Relaxed structures: In0.1875Ga0.8125As/Al0.8125Ga0.1875As0.8125P0.1875 on Al0.6875Ga0.3125As(110)

Each layer is strained to the substrate's lattice, and an alloy is one quasirandom cell.

Bulk In0.1875Ga0.8125As, strained in its (110) plane (In0.1875Ga0.8125As), relaxed in r2SCAN+rVV10:
{"group": "Pmm2", "cell": {"a": 8.006, "b": 8.173, "c": 11.322}, "sites": [["As", "2e", 0.2499, 0, 0.1212], ["As", "2e", 0.2518, 0, 0.6235], ["As", "2f", 0.25, 0.5, 0.6411], ["As", "2f", 0.2606, 0.5, 0.1331], ["As", "2g", 0, 0.2369, 0.8707], ["As", "2g", 0, 0.2387, 0.3686], ["As", "2h", 0.5, 0.2372, 0.3704], ["As", "2h", 0.5, 0.2484, 0.8782], ["Ga", "1a", 0, 0, 0.4987], ["Ga", "1a", 0, 0, 0.9987], ["Ga", "1c", 0.5, 0, 0.4988], ["Ga", "1c", 0.5, 0, 0.9989], ["Ga", "1d", 0.5, 0.5, 0.0006], ["Ga", "4i", 0.2516, 0.2439, 0.2469], ["Ga", "4i", 0.2523, 0.2438, 0.7517], ["In", "1b", 0, 0.5, 0.4988], ["In", "1b", 0, 0.5, 0.9986], ["In", "1d", 0.5, 0.5, 0.4988]]}

Bulk Al0.8125Ga0.1875As0.8125P0.1875, strained in its (110) plane (13 Al, 13 As, 3 Ga and 3 P atoms), relaxed in r2SCAN+rVV10:
32
Lattice="8.0059 0 0 0 11.322 0 0 0 7.922" pbc="T T T"
Al 4.009 0.04 1.035
As 5.989 4.249 1.008
As 2.017 4.254 1.006
Al 8 5.647 0.996
Al 4.008 5.694 1.032
As 2.017 9.91 1.005
As 5.99 9.912 1.006
Al 8 11.317 1
P 4.012 1.431 2.978
As 7.997 1.434 2.977
Al 2.044 2.794 2.974
Al 5.962 2.826 3.014
P 4.011 7.065 2.98
As 8 7.067 2.979
Al 2.046 8.442 2.978
Ga 5.963 8.451 2.971
Al 4.003 0.032 4.908
P 5.988 4.247 4.935
As 2.016 4.257 4.935
Al 7.957 5.609 4.943
Al 4.049 5.656 4.909
As 2.017 9.911 4.936
As 5.99 9.913 4.936
Al 0.001 11.308 4.941
As 4.009 1.426 6.926
As 8 1.429 6.925
Al 2.01 2.842 6.929
Ga 5.994 2.872 6.892
As 4.006 7.064 6.922
As 8.001 7.067 6.921
Al 2.01 8.49 6.925
Ga 5.994 8.495 6.931

A superlattice of the two layers (26 Al, 58 As, 32 Ga, 6 In and 6 P atoms), relaxed in r2SCAN:
128
Lattice="8.0059 0 0 0 11.322 0 0 0 32.1905" pbc="T T T"
In 0 0.019 1.035
As 6.009 4.058 1.044
In 4.003 5.665 1.039
As 1.997 4.053 1.069
In 0 5.677 1.053
As 2.089 9.806 1.053
As 5.923 9.81 1.067
Ga 4.008 11.308 1.056
As 4.003 1.373 3.11
Ga 5.988 2.803 3.14
As 0.002 1.453 3.2
Ga 2.02 2.808 3.159
As 0.002 7.145 3.193
As 4.002 7.121 3.193
Ga 2.015 8.527 3.152
Ga 5.992 8.519 3.155
Ga 0 0.009 5.143
Ga 4.004 0.008 5.14
As 2.016 4.257 5.147
As 5.992 4.256 5.134
Ga 0.001 5.668 5.142
Ga 4.004 5.669 5.139
As 2.002 9.944 5.145
As 6.004 9.942 5.146
As 0 1.455 7.085
Ga 2.02 2.806 7.136
Ga 5.987 2.808 7.131
As 0 7.139 7.096
As 4.004 7.117 7.088
Ga 2.015 8.517 7.135
Ga 5.992 8.518 7.136
As 4.004 1.374 7.169
In 0 0.01 9.244
As 2.002 4.057 9.228
As 6.005 4.057 9.226
In 0 5.67 9.239
In 4.003 5.671 9.25
As 2.088 9.808 9.225
As 5.918 9.809 9.225
Ga 4.003 11.306 9.222
As 4.003 1.364 11.28
Ga 2.021 2.801 11.314
Ga 5.985 2.802 11.317
Ga 2.016 8.527 11.321
Ga 5.99 8.528 11.319
As 0 1.452 11.405
As 4.003 7.124 11.409
As 0 7.154 11.372
Ga 4.003 0.011 13.32
As 2.007 4.264 13.288
As 5.999 4.263 13.296
Ga 0 5.681 13.322
As 1.998 9.939 13.318
As 6.007 9.938 13.316
Ga 0 0.023 13.363
Ga 4.003 5.674 13.361
As 4.001 1.435 15.316
Ga 2.005 2.855 15.295
Ga 6 2.851 15.305
As 0.001 7.084 15.328
As 4.002 7.094 15.349
Ga 2.004 8.509 15.305
Ga 6.002 8.503 15.299
As 0.001 1.437 15.35
Al 4.004 0.047 17.347
As 2.019 4.26 17.308
As 5.986 4.258 17.325
Al 8.003 5.646 17.311
As 2.018 9.917 17.323
As 5.987 9.923 17.302
Al 8.005 11.314 17.329
Al 4.005 5.701 17.358
P 4.012 1.439 19.291
As 7.996 1.445 19.292
Al 2.045 2.799 19.279
Al 5.961 2.836 19.33
P 4.01 7.071 19.301
As 7.999 7.072 19.289
Al 2.046 8.443 19.29
Ga 5.961 8.459 19.273
Al 4.002 0.038 21.22
As 2.015 4.262 21.245
Al 4.049 5.659 21.224
As 2.017 9.918 21.246
As 5.99 9.921 21.242
Al 0.001 11.315 21.25
P 5.989 4.253 21.253
Al 7.957 5.616 21.254
As 4.007 1.429 23.242
As 8.002 1.434 23.231
Al 2.011 2.847 23.242
Ga 5.995 2.874 23.209
As 4.005 7.073 23.228
As 8.002 7.074 23.231
Al 2.01 8.498 23.238
Ga 5.994 8.503 23.241
Al 8.002 0 25.223
As 2.017 4.258 25.244
As 5.989 4.256 25.245
Al 8.002 5.651 25.224
As 2.016 9.915 25.245
As 5.991 9.919 25.243
Al 4.008 0.046 25.276
Al 4.008 5.698 25.25
P 4.01 1.444 27.218
As 7.998 1.447 27.187
Al 2.043 2.805 27.222
P 4.009 7.069 27.189
As 8.001 7.061 27.211
Al 2.044 8.441 27.217
Ga 5.964 8.448 27.207
Al 5.962 2.834 27.253
Al 4.002 0.032 29.139
Al 4.05 5.654 29.105
Al 0 11.303 29.13
P 5.98 4.247 29.185
As 2.024 4.258 29.203
Al 7.957 5.604 29.177
As 2.018 9.923 29.17
As 5.987 9.926 29.167
As 7.998 1.46 31.058
Ga 5.978 2.832 31.124
As 4.007 7.103 31.061
As 7.999 7.136 31.092
As 4.006 1.371 31.19
Al 2.021 2.8 31.178
Al 2.021 8.505 31.163
Ga 5.982 8.518 31.173
